Relaxed structures from a DFT study of these cases:
- tricarbonyl(cycloheptatriene)molybdenum adsorbed on Cu2O(100) with 5.6 bridging OH per nm² (a model of copper's native oxide)
- the reaction O-H* + Mo(cht)(CO)3 → O-Mo(CO)3(cht·H)* (Mo(cht)(CO)3 = tricarbonyl(cycloheptatriene)molybdenum) on Cu2O(100) with 5.6 bridging OH per nm² (a model of copper's native oxide)
- the reaction Mo(cht)(CO)3 → Mo(cht)(CO)2* + CO (Mo(cht)(CO)3 = tricarbonyl(cycloheptatriene)molybdenum) on Cu2O(100) with 5.6 bridging OH per nm² (a model of copper's native oxide)
- the reaction Mo(cht)(CO)3 → C10H7MoO3* + H* (by C-H scission; Mo(cht)(CO)3 = tricarbonyl(cycloheptatriene)molybdenum) on Cu2O(100) with 5.6 bridging OH per nm² (a model of copper's native oxide)

They can include metastable forms and reference structures, such as a clean host or a free molecule. Learned potentials proposed many of the starting structures, and made any amorphous part.

A slab (C10Cu64H24MoO43), relaxed in r2SCAN+rVV10 with the first 56 atoms held:
142
Lattice="11.9648 0 0 0 11.9648 0 0 0 30" pbc="T T F"
H 2.984 0.804 6.008
H 8.967 0.816 6.012
H 5.975 3.802 6.002
H 11.955 3.81 6.005
H 2.991 6.791 6.003
H 8.97 6.787 6
H -0.001 9.783 6.015
H 5.982 9.79 6.003
O 5.976 2.989 6.521
O 11.957 2.994 6.521
O 2.989 5.976 6.522
O 8.971 5.975 6.521
O 5.98 8.975 6.521
O 11.962 8.967 6.53
O 2.984 11.954 6.526
O 8.966 11.963 6.525
Cu 1.565 0.014 7.71
Cu 4.402 0.014 7.711
Cu 7.549 0.019 7.712
Cu 10.384 0.017 7.71
Cu 1.411 3.013 7.706
Cu 4.558 3.011 7.706
Cu 7.394 3.013 7.707
Cu 10.54 3.014 7.707
Cu 1.57 6.001 7.706
Cu 4.406 5.999 7.708
Cu 7.552 5.999 7.706
Cu 10.388 6.001 7.708
Cu 1.416 8.988 7.714
Cu 4.563 8.997 7.706
Cu 7.397 8.995 7.708
Cu 10.542 8.988 7.713
O 5.975 0.001 8.656
O 2.984 2.988 8.651
O 8.967 2.99 8.653
O 5.98 5.982 8.652
O 11.962 5.983 8.652
O 2.992 8.972 8.655
O 8.968 8.971 8.656
O 11.957 11.963 8.655
Cu 2.983 1.487 9.714
Cu 5.978 1.505 9.71
Cu 8.969 1.488 9.714
Cu 11.958 1.503 9.708
Cu 2.985 4.491 9.708
Cu 5.98 4.481 9.716
Cu 8.97 4.493 9.71
Cu 11.96 4.482 9.714
Cu 2.989 7.469 9.715
Cu 5.978 7.486 9.708
Cu 8.969 7.469 9.718
Cu 11.961 7.485 9.71
Cu 2.986 10.476 9.71
Cu 5.977 10.464 9.718
Cu 8.969 10.476 9.71
Cu 11.958 10.46 9.715
O 5.988 2.99 10.79
O 11.956 2.991 10.788
O 2.976 5.977 10.784
O 8.963 5.978 10.796
O 5.99 8.97 10.79
O 11.942 8.97 10.791
O 2.987 11.961 10.793
O 8.987 11.962 10.793
Cu 4.475 5.972 11.844
Cu 1.504 0.003 11.881
Cu 10.476 0.012 11.873
Cu 1.485 2.949 11.856
Cu 4.498 2.948 11.864
Cu 7.48 2.986 11.865
Cu 10.476 2.992 11.874
Cu 1.478 5.968 11.85
Cu 7.461 5.975 11.859
Cu 10.451 5.973 11.879
Cu 1.47 9.004 11.857
Cu 4.492 8.998 11.854
Cu 7.474 8.976 11.877
Cu 10.461 8.968 11.878
Cu 4.486 11.957 11.862
Cu 7.498 11.958 11.871
O 0.006 0.02 12.948
O 2.989 2.888 12.909
O 8.978 2.986 12.934
O 5.959 5.975 12.921
O 11.957 5.973 12.933
O 2.981 9.046 12.899
O 5.992 11.948 12.922
O 8.968 8.985 12.951
Cu 2.992 4.483 13.806
Cu 2.99 7.428 13.762
Cu 0.049 7.569 13.845
Cu 3.004 1.362 13.925
Cu 8.987 1.414 13.88
Cu 0.028 1.581 13.916
Cu 6.01 1.552 13.875
Cu 0.026 4.41 13.9
Cu 5.979 4.396 13.864
Cu 8.904 4.56 13.874
Cu 8.888 7.406 13.882
Cu 5.963 7.555 13.859
Cu 5.973 10.383 13.879
Cu 11.959 10.411 13.891
Cu 3.019 10.582 13.902
Cu 9.014 10.555 13.902
O 3.09 5.968 14.88
O 8.773 5.98 15.043
O 9 0.009 15.088
O 5.977 2.975 15.05
O 11.93 3.001 15.09
O 0.044 8.98 15.06
O 5.93 8.964 15.065
O 2.985 11.943 15.151
H 2.388 6 15.546
H 11.172 8.912 15.538
H 9.836 0.048 15.57
H 6.793 2.99 15.565
H 9.528 5.994 15.647
H 6.749 8.955 15.578
H 0.726 3.018 15.686
H 3.808 11.954 15.655
H 2.624 8.879 16.075
H 4.328 7.326 16.482
O 11.047 6.61 16.788
C 2.785 8.612 17.117
O 2.015 3.848 17.29
C 0.107 6.712 17.328
C 3.803 7.681 17.361
H 0.969 9.612 17.576
C 1.991 4.937 17.687
C 1.828 9.142 18.042
Mo 1.799 6.798 18.3
H 4.74 6.142 18.498
C 4.128 7.033 18.597
C 1.83 8.986 19.413
C 3.628 7.334 19.847
C 0.838 6.133 19.894
H 0.95 9.328 19.946
H 3.817 9.468 20.108
C 3.063 8.681 20.23
H 3.864 6.644 20.648
O 0.305 5.784 20.853
H 2.789 8.659 21.284

A slab (C10Cu64H24MoO43), relaxed in r2SCAN+rVV10 with the first 56 atoms held:
142
Lattice="11.9648 0 0 0 11.9648 0 0 0 30" pbc="T T F"
H 2.984 0.804 6.008
H 8.967 0.816 6.012
H 5.975 3.802 6.002
H 11.955 3.81 6.005
H 2.991 6.791 6.003
H 8.97 6.787 6
H -0.001 9.783 6.015
H 5.982 9.79 6.003
O 5.976 2.989 6.521
O 11.957 2.994 6.521
O 2.989 5.976 6.522
O 8.971 5.975 6.521
O 5.98 8.975 6.521
O 11.962 8.967 6.53
O 2.984 11.954 6.526
O 8.966 11.963 6.525
Cu 1.565 0.014 7.71
Cu 4.402 0.014 7.711
Cu 7.549 0.019 7.712
Cu 10.384 0.017 7.71
Cu 1.411 3.013 7.706
Cu 4.558 3.011 7.706
Cu 7.394 3.013 7.707
Cu 10.54 3.014 7.707
Cu 1.57 6.001 7.706
Cu 4.406 5.999 7.708
Cu 7.552 5.999 7.706
Cu 10.388 6.001 7.708
Cu 1.416 8.988 7.714
Cu 4.563 8.997 7.706
Cu 7.397 8.995 7.708
Cu 10.542 8.988 7.713
O 5.975 0.001 8.656
O 2.984 2.988 8.651
O 8.967 2.99 8.653
O 5.98 5.982 8.652
O 11.962 5.983 8.652
O 2.992 8.972 8.655
O 8.968 8.971 8.656
O 11.957 11.963 8.655
Cu 2.983 1.487 9.714
Cu 5.978 1.505 9.71
Cu 8.969 1.488 9.714
Cu 11.958 1.503 9.708
Cu 2.985 4.491 9.708
Cu 5.98 4.481 9.716
Cu 8.97 4.493 9.71
Cu 11.96 4.482 9.714
Cu 2.989 7.469 9.715
Cu 5.978 7.486 9.708
Cu 8.969 7.469 9.718
Cu 11.961 7.485 9.71
Cu 2.986 10.476 9.71
Cu 5.977 10.464 9.718
Cu 8.969 10.476 9.71
Cu 11.958 10.46 9.715
O 0.006 2.99 10.789
O 5.984 2.991 10.794
O 2.967 5.977 10.786
O 8.989 5.978 10.791
O 5.964 8.971 10.786
O 11.952 8.969 10.795
O 2.983 11.961 10.792
O 8.988 11.962 10.79
Cu 4.467 5.939 11.843
Cu 7.466 8.973 11.843
Cu 4.481 0.035 11.856
Cu 7.497 0.038 11.863
Cu 1.494 2.964 11.871
Cu 4.497 2.971 11.875
Cu 7.482 2.992 11.865
Cu 10.487 2.991 11.873
Cu 7.491 5.945 11.852
Cu 1.49 5.975 11.876
Cu 10.475 5.972 11.875
Cu 1.471 8.977 11.881
Cu 4.465 8.979 11.854
Cu 10.454 8.966 11.865
Cu 1.505 11.951 11.881
Cu 10.478 11.956 11.87
O 5.988 0.102 12.908
O 2.995 2.941 12.937
O 8.984 3.001 12.93
O 5.975 5.9 12.89
O 0.003 5.964 12.949
O 2.977 8.984 12.937
O 8.949 8.967 12.923
O 0.009 11.95 12.943
Cu 5.999 7.529 13.735
Cu 2.998 7.39 13.849
Cu 6.005 10.466 13.795
Cu 3.041 1.39 13.919
Cu 9.009 1.43 13.877
Cu 0.02 1.559 13.887
Cu 6.012 1.631 13.923
Cu 0.025 4.389 13.891
Cu 6.022 4.368 13.9
Cu 3.017 4.516 13.874
Cu 8.98 4.568 13.886
Cu 8.96 7.392 13.869
Cu 11.902 7.543 13.883
Cu 11.915 10.38 13.892
Cu 3.043 10.541 13.91
Cu 8.976 10.547 13.864
O 6.095 8.979 14.874
O 8.981 0.004 15.049
O 2.959 5.957 15.022
O 0.008 2.973 15.079
O 8.941 5.984 15.077
O 11.792 8.96 15.058
O 3.027 11.945 15.108
O 6.024 3.012 15.16
H 5.361 8.955 15.505
H 0.832 2.966 15.583
H 6.875 2.995 15.618
H 3.738 5.99 15.59
H 9.767 5.996 15.577
H 9.8 11.954 15.56
H 0.58 8.928 15.663
H 3.822 11.94 15.659
H 5.866 6.446 15.93
H 7.368 8.04 16.754
O 2.066 8.269 16.908
C 5.97 6.488 17.014
H 4.818 4.699 17.178
O 5.241 11.128 17.196
C 3.106 8.243 17.412
C 6.857 7.428 17.492
C 5.133 10.049 17.603
C 5.436 5.332 17.816
H 6.257 4.699 18.176
Mo 4.825 8.271 18.382
C 7.091 7.769 18.865
C 4.616 5.853 18.968
H 7.879 8.49 19.047
H 3.622 5.443 19.106
C 3.857 9.306 19.738
C 5.133 6.598 20.006
C 6.325 7.402 19.979
O 3.305 9.945 20.525
H 4.537 6.691 20.907
H 6.596 7.874 20.916

A slab (C10Cu64H24MoO43), relaxed in r2SCAN+rVV10 with the first 56 atoms held:
142
Lattice="11.9648 0 0 0 11.9648 0 0 0 30" pbc="T T F"
H 2.984 0.804 6.008
H 8.967 0.816 6.012
H 5.975 3.802 6.002
H 11.955 3.81 6.005
H 2.991 6.791 6.003
H 8.97 6.787 6
H -0.001 9.783 6.015
H 5.982 9.79 6.003
O 5.976 2.989 6.521
O 11.957 2.994 6.521
O 2.989 5.976 6.522
O 8.971 5.975 6.521
O 5.98 8.975 6.521
O 11.962 8.967 6.53
O 2.984 11.954 6.526
O 8.966 11.963 6.525
Cu 1.565 0.014 7.71
Cu 4.402 0.014 7.711
Cu 7.549 0.019 7.712
Cu 10.384 0.017 7.71
Cu 1.411 3.013 7.706
Cu 4.558 3.011 7.706
Cu 7.394 3.013 7.707
Cu 10.54 3.014 7.707
Cu 1.57 6.001 7.706
Cu 4.406 5.999 7.708
Cu 7.552 5.999 7.706
Cu 10.388 6.001 7.708
Cu 1.416 8.988 7.714
Cu 4.563 8.997 7.706
Cu 7.397 8.995 7.708
Cu 10.542 8.988 7.713
O 5.975 0.001 8.656
O 2.984 2.988 8.651
O 8.967 2.99 8.653
O 5.98 5.982 8.652
O 11.962 5.983 8.652
O 2.992 8.972 8.655
O 8.968 8.971 8.656
O 11.957 11.963 8.655
Cu 2.983 1.487 9.714
Cu 5.978 1.505 9.71
Cu 8.969 1.488 9.714
Cu 11.958 1.503 9.708
Cu 2.985 4.491 9.708
Cu 5.98 4.481 9.716
Cu 8.97 4.493 9.71
Cu 11.96 4.482 9.714
Cu 2.989 7.469 9.715
Cu 5.978 7.486 9.708
Cu 8.969 7.469 9.718
Cu 11.961 7.485 9.71
Cu 2.986 10.476 9.71
Cu 5.977 10.464 9.718
Cu 8.969 10.476 9.71
Cu 11.958 10.46 9.715
O 8.959 -0.001 10.792
O 0.022 2.99 10.784
O 5.984 2.991 10.791
O 2.967 5.977 10.791
O 8.963 5.976 10.792
O 0.007 8.969 10.791
O 5.94 8.971 10.791
O 3.012 11.962 10.791
Cu 7.454 5.983 11.844
Cu 7.443 8.988 11.848
Cu 10.457 8.983 11.833
Cu 7.474 0 11.879
Cu 1.517 2.987 11.852
Cu 4.498 2.998 11.871
Cu 7.479 2.968 11.861
Cu 10.502 2.965 11.86
Cu 1.484 5.993 11.878
Cu 4.456 5.989 11.868
Cu 10.456 5.977 11.867
Cu 1.474 8.963 11.898
Cu 4.463 8.962 11.89
Cu 1.522 11.935 11.863
Cu 10.463 11.947 11.851
Cu 4.494 11.96 11.881
O 8.995 2.936 12.905
O 3.002 3 12.936
O 5.963 5.997 12.919
O 11.949 5.992 12.943
O 8.955 9.01 12.892
O 0.01 11.917 12.902
O 5.985 0.008 12.959
O 2.969 8.957 12.964
Cu 0.072 1.527 13.836
Cu 0.066 4.38 13.826
Cu 8.917 4.502 13.843
Cu 8.901 7.401 13.785
Cu 3.031 1.418 13.87
Cu 8.969 1.398 13.897
Cu 5.969 1.586 13.9
Cu 5.948 4.43 13.876
Cu 2.982 4.573 13.887
Cu 2.964 7.391 13.916
Cu 6.028 7.56 13.886
Cu 11.803 7.578 13.866
Cu 6.036 10.397 13.903
Cu 11.846 10.37 13.88
Cu 3.015 10.535 13.897
Cu 8.941 10.581 13.855
O 8.734 5.962 14.932
O 0.138 2.952 15.014
O 3.004 0.004 15.06
O 5.866 3.017 15.063
O 2.905 5.972 15.099
O 6.045 8.972 15.076
O 11.697 8.974 15.087
O 8.898 11.962 15.094
H 1.011 2.947 15.43
H 10.796 9.001 15.439
H 3.816 0 15.582
H 3.703 5.973 15.642
H 6.866 8.966 15.588
H 9.7 11.944 15.63
H 6.619 3.053 15.667
H 9.364 5.992 15.668
H 0.175 6.115 16.01
O 8.864 8.8 16.617
H 11.197 4.093 16.733
C 0.035 6.015 17.085
C 9.348 7.962 17.269
H 0.469 8.087 17.263
C 11.436 4.805 17.517
O 7.376 5.078 17.805
C 0.323 7.189 17.855
C 8.374 5.609 18.036
Mo 10.084 6.542 18.381
H 10.388 3.585 18.918
C 11.05 4.442 18.85
C 0.285 7.3 19.231
H 0.385 8.298 19.641
C 9.281 7.455 19.946
C 11.301 5.145 20.009
H 1.433 5.656 20.033
C 0.459 6.139 20.181
H 10.797 4.801 20.905
O 8.861 7.975 20.883
H 0.44 6.514 21.203

A slab (C10Cu64H24MoO43), relaxed in r2SCAN+rVV10 with the first 56 atoms held:
142
Lattice="11.9648 0 0 0 11.9648 0 0 0 30" pbc="T T F"
H 2.984 0.804 6.008
H 8.967 0.816 6.012
H 5.975 3.802 6.002
H 11.955 3.81 6.005
H 2.991 6.791 6.003
H 8.97 6.787 6
H -0.001 9.783 6.015
H 5.982 9.79 6.003
O 5.976 2.989 6.521
O 11.957 2.994 6.521
O 2.989 5.976 6.522
O 8.971 5.975 6.521
O 5.98 8.975 6.521
O 11.962 8.967 6.53
O 2.984 11.954 6.526
O 8.966 11.963 6.525
Cu 1.565 0.014 7.71
Cu 4.402 0.014 7.711
Cu 7.549 0.019 7.712
Cu 10.384 0.017 7.71
Cu 1.411 3.013 7.706
Cu 4.558 3.011 7.706
Cu 7.394 3.013 7.707
Cu 10.54 3.014 7.707
Cu 1.57 6.001 7.706
Cu 4.406 5.999 7.708
Cu 7.552 5.999 7.706
Cu 10.388 6.001 7.708
Cu 1.416 8.988 7.714
Cu 4.563 8.997 7.706
Cu 7.397 8.995 7.708
Cu 10.542 8.988 7.713
O 5.975 0.001 8.656
O 2.984 2.988 8.651
O 8.967 2.99 8.653
O 5.98 5.982 8.652
O 11.962 5.983 8.652
O 2.992 8.972 8.655
O 8.968 8.971 8.656
O 11.957 11.963 8.655
Cu 2.983 1.487 9.714
Cu 5.978 1.505 9.71
Cu 8.969 1.488 9.714
Cu 11.958 1.503 9.708
Cu 2.985 4.491 9.708
Cu 5.98 4.481 9.716
Cu 8.97 4.493 9.71
Cu 11.96 4.482 9.714
Cu 2.989 7.469 9.715
Cu 5.978 7.486 9.708
Cu 8.969 7.469 9.718
Cu 11.961 7.485 9.71
Cu 2.986 10.476 9.71
Cu 5.977 10.464 9.718
Cu 8.969 10.476 9.71
Cu 11.958 10.46 9.715
O 0.019 2.991 10.78
O 6.019 2.989 10.791
O 2.986 5.977 10.792
O 8.991 5.976 10.799
O 0.006 8.971 10.793
O 5.893 8.969 10.793
O 3.001 11.962 10.783
O 8.96 11.963 10.788
Cu 10.468 0.01 11.841
Cu 1.514 3 11.844
Cu 7.535 2.981 11.839
Cu 7.408 8.951 11.833
Cu 10.439 8.96 11.817
Cu 4.532 3.004 11.869
Cu 10.511 2.997 11.871
Cu 1.526 6.006 11.908
Cu 4.476 5.973 11.865
Cu 7.483 5.979 11.859
Cu 10.491 5.984 11.877
Cu 1.458 8.962 11.928
Cu 4.426 8.956 11.913
Cu 4.481 11.929 11.864
Cu 7.469 11.918 11.864
Cu 1.52 11.957 11.858
O 0.014 0.019 12.893
O 3.014 3.035 12.903
O 9.021 2.985 12.934
O 5.976 5.963 12.927
O 8.925 8.949 12.866
O 5.971 11.88 12.932
O 0.025 6.025 12.958
O 2.942 8.947 13.014
Cu 6.141 1.502 13.83
Cu 6.188 4.367 13.817
Cu 8.93 7.389 13.848
Cu 11.735 10.426 13.826
Cu 8.944 10.522 13.826
Cu 9.016 1.39 13.851
Cu 3.089 1.481 13.865
Cu 0.048 1.575 13.859
Cu 0.084 4.432 13.873
Cu 3.001 4.598 13.868
Cu 8.988 4.57 13.868
Cu 3.148 7.38 13.946
Cu 6.052 7.533 13.888
Cu 11.744 7.609 13.863
Cu 6.013 10.32 13.904
Cu 3.062 10.56 13.893
O 3.084 0.059 15.024
O 6.34 2.932 14.983
O 0.051 2.994 15.035
O 8.876 5.984 15.048
O 11.417 9.037 14.991
O 8.922 11.933 15.03
O 3.334 5.948 15.138
O 6.085 8.92 15.12
H 7.238 2.905 15.342
H 4.275 5.785 15.338
H 6.956 8.941 15.538
H 3.88 0.037 15.569
H 0.854 2.976 15.57
H 9.667 6.006 15.608
H 9.716 11.895 15.577
H 0.113 9.089 15.694
O 11.439 5.962 16.496
O 1.966 9.485 16.472
H 4.987 3.41 16.633
H 6.345 5.377 16.595
C 0.613 6.137 16.696
C 2.166 8.353 16.681
C 5.404 5.4 17.142
C 4.639 4.28 17.182
Mo 2.429 6.519 17.245
H 5.34 7.578 17.18
H 2.644 3.455 17.393
C 4.984 6.685 17.689
C 3.323 4.205 17.789
C 4.332 6.827 18.884
C 1.562 7.121 18.866
C 2.981 4.824 18.97
H 4.176 7.82 19.288
H 2.048 4.561 19.453
C 4.001 5.629 19.737
O 1.014 7.498 19.815
H 4.901 5.028 19.923
H 3.591 5.946 20.694

A slab (C10Cu64H24MoO43), relaxed in r2SCAN+rVV10 with the first 56 atoms held:
142
Lattice="11.9648 0 0 0 11.9648 0 0 0 30" pbc="T T F"
H 2.984 0.804 6.008
H 8.967 0.816 6.012
H 5.975 3.802 6.002
H 11.955 3.81 6.005
H 2.991 6.791 6.003
H 8.97 6.787 6
H -0.001 9.783 6.015
H 5.982 9.79 6.003
O 5.976 2.989 6.521
O 11.957 2.994 6.521
O 2.989 5.976 6.522
O 8.971 5.975 6.521
O 5.98 8.975 6.521
O 11.962 8.967 6.53
O 2.984 11.954 6.526
O 8.966 11.963 6.525
Cu 1.565 0.014 7.71
Cu 4.402 0.014 7.711
Cu 7.549 0.019 7.712
Cu 10.384 0.017 7.71
Cu 1.411 3.013 7.706
Cu 4.558 3.011 7.706
Cu 7.394 3.013 7.707
Cu 10.54 3.014 7.707
Cu 1.57 6.001 7.706
Cu 4.406 5.999 7.708
Cu 7.552 5.999 7.706
Cu 10.388 6.001 7.708
Cu 1.416 8.988 7.714
Cu 4.563 8.997 7.706
Cu 7.397 8.995 7.708
Cu 10.542 8.988 7.713
O 5.975 0.001 8.656
O 2.984 2.988 8.651
O 8.967 2.99 8.653
O 5.98 5.982 8.652
O 11.962 5.983 8.652
O 2.992 8.972 8.655
O 8.968 8.971 8.656
O 11.957 11.963 8.655
Cu 2.983 1.487 9.714
Cu 5.978 1.505 9.71
Cu 8.969 1.488 9.714
Cu 11.958 1.503 9.708
Cu 2.985 4.491 9.708
Cu 5.98 4.481 9.716
Cu 8.97 4.493 9.71
Cu 11.96 4.482 9.714
Cu 2.989 7.469 9.715
Cu 5.978 7.486 9.708
Cu 8.969 7.469 9.718
Cu 11.961 7.485 9.71
Cu 2.986 10.476 9.71
Cu 5.977 10.464 9.718
Cu 8.969 10.476 9.71
Cu 11.958 10.46 9.715
O 0.004 2.991 10.791
O 5.975 2.99 10.792
O 2.992 5.977 10.788
O 8.969 5.977 10.793
O 5.984 8.971 10.792
O 11.961 8.971 10.789
O 3.003 11.962 10.787
O 8.943 11.961 10.791
Cu 1.507 0.029 11.85
Cu 10.446 0.025 11.847
Cu 1.495 2.997 11.87
Cu 4.492 2.99 11.877
Cu 7.467 2.963 11.865
Cu 10.477 2.975 11.866
Cu 1.508 5.966 11.871
Cu 4.479 5.977 11.869
Cu 7.478 5.964 11.867
Cu 10.467 5.954 11.861
Cu 1.496 8.969 11.854
Cu 4.496 8.967 11.872
Cu 7.481 8.964 11.864
Cu 10.463 8.969 11.854
Cu 4.477 11.954 11.883
Cu 7.463 11.958 11.883
O 11.96 0.087 12.887
O 8.972 2.938 12.922
O 2.994 3.001 12.941
O 0.004 5.948 12.924
O 5.978 5.961 12.931
O 2.99 8.962 12.923
O 8.979 8.953 12.935
O 5.969 11.962 12.955
Cu 11.944 7.577 13.777
Cu 11.943 10.473 13.812
Cu 2.973 1.432 13.892
Cu 9.002 1.383 13.9
Cu 5.99 1.569 13.901
Cu 11.961 1.62 13.895
Cu 0.012 4.388 13.893
Cu 6.005 4.393 13.887
Cu 8.957 4.515 13.857
Cu 3.028 4.565 13.9
Cu 3.003 7.38 13.861
Cu 8.979 7.364 13.863
Cu 6.058 7.534 13.873
Cu 6.049 10.384 13.884
Cu 2.934 10.547 13.855
Cu 9.003 10.528 13.886
O 11.824 9.018 14.929
O 2.853 -0.001 15.043
O 8.932 5.933 15.041
O 6.096 8.953 15.049
O 5.981 2.987 15.087
O 11.934 3.006 15.122
O 3.023 5.983 15.09
O 8.972 11.934 15.087
H 3.872 6.023 15.549
H 6.934 8.961 15.527
H 0.79 2.984 15.629
H 6.802 2.98 15.594
H 9.746 5.903 15.561
H 0.561 9.009 15.595
H 3.608 11.916 15.643
H 9.766 11.922 15.636
H 0.649 6.391 15.933
H 10.616 7.603 16.434
O 3.218 9.032 16.511
C 0.265 6.352 16.951
C 11.052 7.019 17.239
C 2.347 8.648 17.173
H 2.032 5.276 17.464
C 1.162 5.757 17.896
O 11.326 10.704 17.891
C 11.939 9.751 18.103
H 9.302 7.369 18.398
Mo 0.948 8.049 18.409
H 9.9 5.72 18.527
C 10.21 6.771 18.468
C 1.132 5.863 19.294
C 10.977 7.178 19.7
C 2.112 8.923 19.748
H 1.983 5.445 19.819
C 0.195 6.592 20.102
H 10.476 7.811 20.422
O 2.826 9.436 20.494
H 0.525 6.787 21.117

A slab (C10Cu64H24MoO43), relaxed in r2SCAN+rVV10 with the first 56 atoms held:
142
Lattice="11.9648 0 0 0 11.9648 0 0 0 30" pbc="T T F"
H 2.984 0.804 6.008
H 8.967 0.816 6.012
H 5.975 3.802 6.002
H 11.955 3.81 6.005
H 2.991 6.791 6.003
H 8.97 6.787 6
H -0.001 9.783 6.015
H 5.982 9.79 6.003
O 5.976 2.989 6.521
O 11.957 2.994 6.521
O 2.989 5.976 6.522
O 8.971 5.975 6.521
O 5.98 8.975 6.521
O 11.962 8.967 6.53
O 2.984 11.954 6.526
O 8.966 11.963 6.525
Cu 1.565 0.014 7.71
Cu 4.402 0.014 7.711
Cu 7.549 0.019 7.712
Cu 10.384 0.017 7.71
Cu 1.411 3.013 7.706
Cu 4.558 3.011 7.706
Cu 7.394 3.013 7.707
Cu 10.54 3.014 7.707
Cu 1.57 6.001 7.706
Cu 4.406 5.999 7.708
Cu 7.552 5.999 7.706
Cu 10.388 6.001 7.708
Cu 1.416 8.988 7.714
Cu 4.563 8.997 7.706
Cu 7.397 8.995 7.708
Cu 10.542 8.988 7.713
O 5.975 0.001 8.656
O 2.984 2.988 8.651
O 8.967 2.99 8.653
O 5.98 5.982 8.652
O 11.962 5.983 8.652
O 2.992 8.972 8.655
O 8.968 8.971 8.656
O 11.957 11.963 8.655
Cu 2.983 1.487 9.714
Cu 5.978 1.505 9.71
Cu 8.969 1.488 9.714
Cu 11.958 1.503 9.708
Cu 2.985 4.491 9.708
Cu 5.98 4.481 9.716
Cu 8.97 4.493 9.71
Cu 11.96 4.482 9.714
Cu 2.989 7.469 9.715
Cu 5.978 7.486 9.708
Cu 8.969 7.469 9.718
Cu 11.961 7.485 9.71
Cu 2.986 10.476 9.71
Cu 5.977 10.464 9.718
Cu 8.969 10.476 9.71
Cu 11.958 10.46 9.715
O 0.009 2.99 10.787
O 5.963 2.989 10.789
O 3.004 5.977 10.792
O 8.982 5.976 10.797
O 0.006 8.971 10.791
O 5.938 8.972 10.789
O 2.992 11.962 10.793
O 8.963 11.963 10.786
Cu 7.438 8.921 11.845
Cu 10.464 8.925 11.843
Cu 7.462 11.95 11.849
Cu 10.471 11.958 11.836
Cu 1.494 2.996 11.87
Cu 4.482 2.985 11.874
Cu 7.454 3.021 11.858
Cu 10.478 3.023 11.853
Cu 1.523 5.991 11.88
Cu 4.493 5.986 11.873
Cu 7.491 5.973 11.877
Cu 10.484 5.978 11.865
Cu 1.48 8.967 11.889
Cu 4.465 8.971 11.889
Cu 4.475 11.949 11.882
Cu 1.494 11.954 11.858
O 2.988 3.001 12.944
O 8.966 3.069 12.897
O 0.021 5.992 12.936
O 5.992 5.98 12.943
O 8.949 8.854 12.886
O 5.98 11.946 12.938
O 11.957 11.961 12.914
O 2.973 8.964 12.959
Cu 8.992 1.447 13.748
Cu 6.022 1.579 13.849
Cu 11.96 1.579 13.848
Cu 8.969 10.459 13.769
Cu 2.924 1.428 13.885
Cu 0.005 4.417 13.876
Cu 5.976 4.409 13.894
Cu 3.042 4.564 13.903
Cu 8.998 4.6 13.904
Cu 8.99 7.333 13.915
Cu 3.007 7.392 13.9
Cu 6.035 7.543 13.909
Cu 11.882 7.555 13.897
Cu 6.05 10.376 13.893
Cu 11.888 10.388 13.865
Cu 2.901 10.542 13.89
O 9.102 11.941 14.849
O 2.8 0.008 15.046
O 6.011 2.983 15.075
O 11.932 2.99 15.053
O 3.025 5.977 15.091
O 6.027 8.964 15.083
O 11.831 8.982 15.068
O 8.98 5.959 15.158
H 8.413 0.012 15.53
H 5.161 2.925 15.532
H 10.985 9.008 15.532
H 0.788 2.981 15.561
H 9.815 5.949 15.643
H 3.853 6.018 15.585
H 6.818 8.965 15.639
H 3.559 11.96 15.644
H 8.594 2.837 16.095
H 10.393 1.383 16.456
O 5.212 0.378 16.713
C 8.774 2.55 17.129
O 8.351 9.716 17.164
C 6.223 0.502 17.27
C 9.849 1.677 17.345
H 6.901 3.421 17.618
C 8.231 10.788 17.594
C 7.789 2.993 18.07
Mo 7.907 0.644 18.258
H 10.886 0.17 18.438
C 10.217 1.015 18.562
C 7.804 2.799 19.436
C 9.7 1.247 19.82
C 6.985 11.831 19.827
H 6.906 3.07 19.979
H 9.758 3.38 20.147
C 9.054 2.545 20.244
H 9.981 0.55 20.6
O 6.476 11.416 20.772
H 8.784 2.475 21.297
